Relaxed structures: Pmmn Cu3Ge(001) on Fm-3m Cu(100)

3 cells of Cu3Ge(001) on 10 of Cu(100), with [010] along [011]; the film is strained by +1.2% and −3.3% in the plane and +1.4% along its normal. The learned potential PET-MAD placed the film on the substrate, for up to three pairs of terminations. DFT then relaxed up to 6 Å on each side of the interface, with the rest of the substrate held and the rest of the film rigid, and the same atoms of each slab alone.

The interface (124 Cu and 18 Ge atoms), relaxed in r2SCAN+rVV10:
142
Lattice="5.0479 0 0 0 12.6197 0 0 0 38.4" pbc="T T F"
Cu 0 2.523 7.122
Cu 2.524 2.523 7.122
Cu 0 5.047 7.122
Cu 2.524 5.047 7.122
Cu 0 7.571 7.122
Cu 2.524 7.571 7.122
Cu 0 10.095 7.122
Cu 2.524 10.095 7.122
Cu 0 12.618 7.122
Cu 2.524 12.618 7.122
Cu 1.261 1.261 8.84
Cu 3.785 1.261 8.84
Cu 1.261 3.784 8.84
Cu 3.785 3.784 8.84
Cu 1.261 6.308 8.84
Cu 3.785 6.308 8.84
Cu 1.261 8.832 8.84
Cu 3.785 8.832 8.84
Cu 1.261 11.356 8.84
Cu 3.785 11.356 8.84
Cu 0.001 0.001 10.618
Cu 2.525 0.001 10.618
Cu 0.001 2.525 10.618
Cu 2.525 2.525 10.618
Cu 0.001 5.049 10.618
Cu 2.525 5.049 10.618
Cu 0.001 7.573 10.618
Cu 2.525 7.573 10.618
Cu 0.001 10.097 10.618
Cu 2.525 10.097 10.618
Cu 1.262 1.262 12.372
Cu 3.786 1.262 12.372
Cu 1.262 3.786 12.372
Cu 3.786 3.786 12.372
Cu 1.262 6.31 12.372
Cu 3.786 6.31 12.372
Cu 1.262 8.834 12.372
Cu 3.786 8.834 12.372
Cu 1.262 11.358 12.372
Cu 3.786 11.358 12.372
Cu 0 7.578 14.118
Cu 2.524 7.58 14.12
Cu 0 10.091 14.119
Cu 2.524 10.089 14.12
Cu 0 0.023 14.151
Cu 2.524 0.024 14.152
Cu 0 2.524 14.159
Cu 2.524 2.523 14.155
Cu 0 5.026 14.15
Cu 2.524 5.026 14.152
Cu 1.264 6.337 15.859
Cu 3.784 6.337 15.859
Cu 1.259 8.834 15.902
Cu 3.789 8.834 15.902
Cu 1.264 11.335 15.858
Cu 3.785 11.335 15.858
Cu 1.267 1.299 15.967
Cu 3.782 1.299 15.967
Cu 1.267 3.75 15.963
Cu 3.781 3.75 15.963
Cu 0.001 5.11 17.568
Cu 2.525 5.127 17.593
Cu 2.525 12.542 17.6
Cu 0.001 12.556 17.577
Cu 0 7.57 17.69
Cu 2.524 7.579 17.678
Cu 0 10.1 17.682
Cu 2.524 10.094 17.671
Cu 0 2.527 17.884
Cu 2.524 2.529 17.913
Cu 1.265 0.635 19.518
Cu 3.784 0.635 19.518
Cu 1.264 4.465 19.527
Cu 3.785 4.465 19.527
Cu 1.276 8.85 19.465
Cu 3.773 8.849 19.465
Cu 2.525 6.64 20.031
Cu 2.525 11.07 20.014
Ge 0.001 6.674 20.075
Ge 0.001 11.037 20.06
Ge 0.001 2.548 20.399
Cu 2.525 2.549 20.427
Cu 0.001 8.858 21.71
Ge 2.525 8.858 21.694
Cu 0.001 0.413 21.784
Ge 2.525 0.407 21.799
Cu 0.001 4.679 21.791
Ge 2.525 4.685 21.806
Cu 1.269 6.778 22.468
Cu 3.781 6.777 22.468
Cu 1.269 10.938 22.463
Cu 3.781 10.938 22.463
Cu 1.265 2.546 22.609
Cu 3.784 2.545 22.609
Cu 1.26 0.416 24.02
Cu 3.79 0.416 24.02
Cu 1.26 4.677 24.023
Cu 3.79 4.677 24.023
Cu 1.26 8.858 23.974
Cu 3.791 8.858 23.973
Ge 0.001 2.549 24.77
Cu 2.525 2.546 24.799
Ge 0.001 6.755 24.77
Cu 2.525 6.753 24.799
Ge 0.001 10.962 24.77
Cu 2.525 10.959 24.799
Cu 0.001 0.443 26.301
Ge 2.525 0.443 26.331
Ge 2.525 4.65 26.331
Cu 0.001 4.65 26.301
Cu 0.001 8.857 26.301
Ge 2.525 8.856 26.331
Cu 1.262 2.547 27.025
Cu 3.788 2.546 27.025
Cu 1.262 6.754 27.025
Cu 3.788 6.752 27.025
Cu 1.262 10.96 27.025
Cu 3.788 10.959 27.025
Cu 1.27 0.442 28.584
Cu 3.78 0.442 28.582
Cu 1.27 4.649 28.584
Cu 3.78 4.649 28.582
Cu 1.27 8.856 28.584
Cu 3.78 8.855 28.582
Ge 0.001 2.546 29.226
Cu 2.526 2.545 29.205
Ge 0.001 6.753 29.226
Cu 2.526 6.751 29.205
Ge 0.001 10.959 29.226
Cu 2.526 10.958 29.205
Cu 0 0.444 30.869
Cu 0 4.65 30.869
Cu 0 8.857 30.869
Ge 2.525 0.443 31.034
Ge 2.525 4.65 31.034
Ge 2.525 8.856 31.034
Cu 1.268 2.546 31.392
Cu 3.784 2.547 31.396
Cu 1.268 6.753 31.392
Cu 3.784 6.753 31.396
Cu 1.268 10.959 31.392
Cu 3.784 10.96 31.396

The strained slab of Pmmn Cu3Ge(001) alone (54 Cu and 18 Ge atoms), relaxed in r2SCAN+rVV10:
72
Lattice="5.0479 0 0 0 12.6197 0 0 0 25.6" pbc="T T F"
Cu 1.261 0.448 6.941
Cu 3.789 0.447 6.942
Cu 1.261 4.654 6.941
Cu 3.789 4.654 6.942
Cu 1.261 8.861 6.941
Cu 3.789 8.861 6.941
Ge 0.001 2.551 7.28
Ge 0.001 6.757 7.28
Ge 0.001 10.964 7.28
Cu 2.525 6.757 7.45
Cu 2.525 10.964 7.45
Cu 2.525 2.551 7.452
Cu 0.001 0.447 9.137
Ge 2.525 0.447 9.089
Cu 0.001 4.652 9.137
Ge 2.525 4.653 9.088
Cu 0.001 8.86 9.137
Ge 2.525 8.86 9.088
Cu 1.255 2.55 9.762
Cu 3.795 2.55 9.761
Cu 1.255 6.756 9.761
Cu 3.796 6.756 9.76
Cu 1.255 10.963 9.761
Cu 3.796 10.963 9.76
Cu 1.263 0.447 11.311
Cu 3.787 0.447 11.311
Cu 1.263 4.654 11.311
Cu 3.787 4.654 11.311
Cu 1.263 8.861 11.311
Cu 3.787 8.861 11.31
Ge 0.001 2.552 12.022
Ge 0.001 6.759 12.022
Ge 0.001 10.965 12.022
Cu 2.526 2.55 12.052
Cu 2.526 6.756 12.052
Cu 2.526 10.963 12.052
Cu 0.001 0.447 13.554
Ge 2.525 0.447 13.584
Cu 0.001 4.654 13.554
Ge 2.525 4.653 13.584
Cu 0.001 8.86 13.554
Ge 2.525 8.86 13.584
Cu 3.789 2.55 14.278
Cu 1.262 2.551 14.278
Cu 1.262 6.758 14.278
Cu 3.789 6.756 14.278
Cu 1.262 10.964 14.278
Cu 3.789 10.963 14.278
Cu 1.27 0.446 15.836
Cu 3.78 0.446 15.835
Cu 1.27 4.653 15.836
Cu 3.78 4.652 15.835
Cu 1.27 8.859 15.836
Cu 3.78 8.859 15.835
Ge 0.001 2.55 16.478
Cu 2.526 2.549 16.458
Ge 0.001 6.756 16.478
Cu 2.526 6.755 16.458
Ge 0.001 10.963 16.478
Cu 2.526 10.962 16.458
Cu 0 0.447 18.121
Cu 0 4.654 18.121
Cu 0 8.861 18.121
Ge 2.525 0.447 18.287
Ge 2.525 4.653 18.287
Ge 2.525 8.86 18.287
Cu 1.268 2.55 18.645
Cu 3.784 2.55 18.648
Cu 1.268 6.757 18.645
Cu 3.784 6.757 18.648
Cu 1.268 10.963 18.645
Cu 3.784 10.964 18.648

The interface (124 Cu and 18 Ge atoms), relaxed in r2SCAN+rVV10:
142
Lattice="5.0479 0 0 0 12.6197 0 0 0 38.4" pbc="T T F"
Cu 0 2.523 7.047
Cu 2.524 2.523 7.047
Cu 0 5.047 7.047
Cu 2.524 5.047 7.047
Cu 0 7.571 7.047
Cu 2.524 7.571 7.047
Cu 0 10.095 7.047
Cu 2.524 10.095 7.047
Cu 0 12.618 7.047
Cu 2.524 12.618 7.047
Cu 1.261 1.261 8.765
Cu 3.785 1.261 8.765
Cu 1.261 3.784 8.765
Cu 3.785 3.784 8.765
Cu 1.261 6.308 8.765
Cu 3.785 6.308 8.765
Cu 1.261 8.832 8.765
Cu 3.785 8.832 8.765
Cu 1.261 11.356 8.765
Cu 3.785 11.356 8.765
Cu 0.001 0.001 10.543
Cu 2.525 0.001 10.543
Cu 0.001 2.525 10.543
Cu 2.525 2.525 10.543
Cu 0.001 5.049 10.543
Cu 2.525 5.049 10.543
Cu 0.001 7.573 10.543
Cu 2.525 7.573 10.543
Cu 0.001 10.097 10.543
Cu 2.525 10.097 10.543
Cu 1.262 1.262 12.297
Cu 3.786 1.262 12.297
Cu 1.262 3.786 12.297
Cu 3.786 3.786 12.297
Cu 1.262 6.31 12.297
Cu 3.786 6.31 12.297
Cu 1.262 8.834 12.297
Cu 3.786 8.834 12.297
Cu 1.262 11.358 12.297
Cu 3.786 11.358 12.297
Cu 0 7.58 14.048
Cu 2.526 7.58 14.048
Cu 0 10.089 14.049
Cu 2.525 10.089 14.049
Cu 0.001 0.021 14.075
Cu 2.525 0.021 14.075
Cu 0.001 2.523 14.075
Cu 2.524 2.523 14.075
Cu 0.001 5.027 14.075
Cu 2.525 5.027 14.075
Cu 1.265 6.336 15.787
Cu 3.788 6.333 15.798
Cu 1.263 8.834 15.837
Cu 3.787 8.834 15.834
Cu 1.265 11.335 15.787
Cu 3.788 11.337 15.798
Cu 1.264 1.299 15.884
Cu 3.787 1.296 15.883
Cu 1.263 3.748 15.881
Cu 3.787 3.751 15.881
Cu 0.002 5.113 17.52
Cu 2.533 5.112 17.52
Cu 0.002 12.554 17.526
Cu 2.533 12.552 17.528
Cu 2.537 7.553 17.624
Cu 5.038 7.555 17.623
Cu 2.536 10.114 17.618
Cu 5.039 10.117 17.619
Cu 2.542 2.525 17.82
Cu 5.018 2.527 17.82
Ge 1.267 8.844 19.379
Cu 3.79 8.845 19.386
Ge 1.269 0.594 19.473
Cu 3.793 0.622 19.468
Ge 1.269 4.494 19.479
Cu 3.793 4.464 19.473
Cu 2.541 6.675 20.029
Cu 5.046 6.675 20.028
Cu 2.542 11.025 20.014
Cu 5.046 11.024 20.017
Cu 0.019 2.542 20.343
Cu 2.524 2.542 20.343
Cu 0.006 8.852 21.575
Cu 2.531 8.852 21.575
Cu 0.007 0.399 21.682
Cu 2.533 0.398 21.682
Cu 0.007 4.682 21.687
Cu 2.533 4.682 21.688
Ge 3.794 6.771 22.342
Ge 3.794 10.932 22.337
Cu 1.27 6.778 22.377
Cu 1.27 10.925 22.373
Cu 1.271 2.54 22.519
Ge 3.795 2.54 22.48
Ge 1.271 8.852 23.934
Cu 3.796 8.852 23.927
Ge 1.271 0.412 23.973
Cu 3.795 0.415 23.969
Ge 1.271 4.67 23.975
Cu 3.796 4.666 23.971
Cu 0.013 2.543 24.728
Cu 2.529 2.539 24.727
Cu 0.013 6.75 24.728
Cu 2.529 6.746 24.727
Cu 0.013 10.956 24.728
Cu 2.529 10.953 24.727
Cu 0.004 0.439 26.21
Cu 2.538 0.438 26.208
Cu 0.004 4.645 26.21
Cu 2.538 4.644 26.208
Cu 0.004 8.852 26.21
Cu 2.538 8.851 26.208
Ge 3.796 2.541 26.921
Ge 3.796 6.748 26.921
Ge 3.796 10.954 26.921
Cu 1.271 2.541 26.982
Cu 1.271 6.748 26.982
Cu 1.271 10.955 26.982
Ge 1.273 0.436 28.486
Cu 3.797 0.435 28.462
Ge 1.273 4.643 28.486
Cu 3.797 4.642 28.462
Ge 1.273 8.85 28.486
Cu 3.797 8.849 28.462
Cu 2.547 2.538 29.198
Cu 5.045 2.541 29.199
Cu 2.547 6.745 29.198
Cu 5.045 6.747 29.199
Cu 2.547 10.951 29.198
Cu 5.045 10.954 29.199
Cu 0.001 0.439 30.73
Cu 2.551 0.436 30.726
Cu 0.001 4.645 30.73
Cu 2.551 4.643 30.726
Cu 2.551 8.849 30.726
Cu 0.001 8.852 30.73
Cu 1.276 2.54 31.371
Cu 1.276 6.747 31.371
Cu 1.276 10.953 31.371
Ge 3.798 2.543 31.459
Ge 3.798 6.75 31.459
Ge 3.798 10.956 31.459

The strained slab of Pmmn Cu3Ge(001) alone (54 Cu and 18 Ge atoms), relaxed in r2SCAN+rVV10:
72
Lattice="5.0479 0 0 0 12.6197 0 0 0 25.6" pbc="T T F"
Ge 1.276 0.438 6.783
Ge 1.275 4.645 6.783
Ge 1.276 8.851 6.782
Cu 3.799 0.438 6.855
Cu 3.799 4.645 6.855
Cu 3.799 8.851 6.855
Cu 0.03 2.542 7.495
Cu 2.521 2.542 7.495
Cu 0.03 6.748 7.496
Cu 2.52 6.748 7.495
Cu 0.031 10.955 7.495
Cu 2.521 10.955 7.495
Cu 0.02 0.438 9.029
Cu 2.531 0.438 9.029
Cu 0.02 4.644 9.03
Cu 2.531 4.645 9.03
Cu 0.02 8.852 9.029
Cu 2.531 8.851 9.029
Ge 3.799 2.541 9.727
Ge 3.799 6.748 9.727
Ge 3.799 10.954 9.727
Cu 1.275 2.541 9.773
Cu 1.275 6.748 9.773
Cu 1.275 10.955 9.773
Cu 3.799 0.439 11.287
Cu 3.799 4.645 11.287
Cu 3.799 8.851 11.287
Ge 1.275 0.438 11.352
Ge 1.274 4.645 11.352
Ge 1.274 8.851 11.352
Cu 0.017 2.544 12.059
Cu 2.532 2.54 12.058
Cu 2.532 6.747 12.058
Cu 0.017 6.75 12.059
Cu 0.017 10.957 12.059
Cu 2.532 10.953 12.058
Cu 0.007 0.439 13.542
Cu 2.542 0.438 13.54
Cu 0.007 4.646 13.542
Cu 2.542 4.645 13.54
Cu 0.007 8.852 13.542
Cu 2.542 8.851 13.54
Cu 1.275 2.542 14.314
Ge 3.8 2.542 14.252
Cu 1.275 6.749 14.314
Ge 3.8 6.748 14.252
Cu 1.275 10.955 14.314
Ge 3.8 10.955 14.252
Ge 1.276 0.437 15.817
Cu 3.801 0.436 15.794
Ge 1.276 4.644 15.817
Cu 3.801 4.643 15.794
Cu 3.801 8.849 15.794
Ge 1.276 8.85 15.817
Cu 0.001 2.541 16.531
Cu 2.55 2.539 16.53
Cu 0.001 6.748 16.531
Cu 2.55 6.745 16.53
Cu 0.001 10.954 16.531
Cu 2.55 10.952 16.53
Cu 0.004 0.439 18.061
Cu 2.555 0.437 18.057
Cu 0.004 4.646 18.061
Cu 2.555 4.643 18.057
Cu 2.555 8.85 18.057
Cu 0.004 8.852 18.061
Cu 1.279 2.541 18.702
Cu 1.279 6.747 18.702
Cu 1.279 10.954 18.702
Ge 3.801 2.544 18.79
Ge 3.801 6.75 18.79
Ge 3.801 10.957 18.79
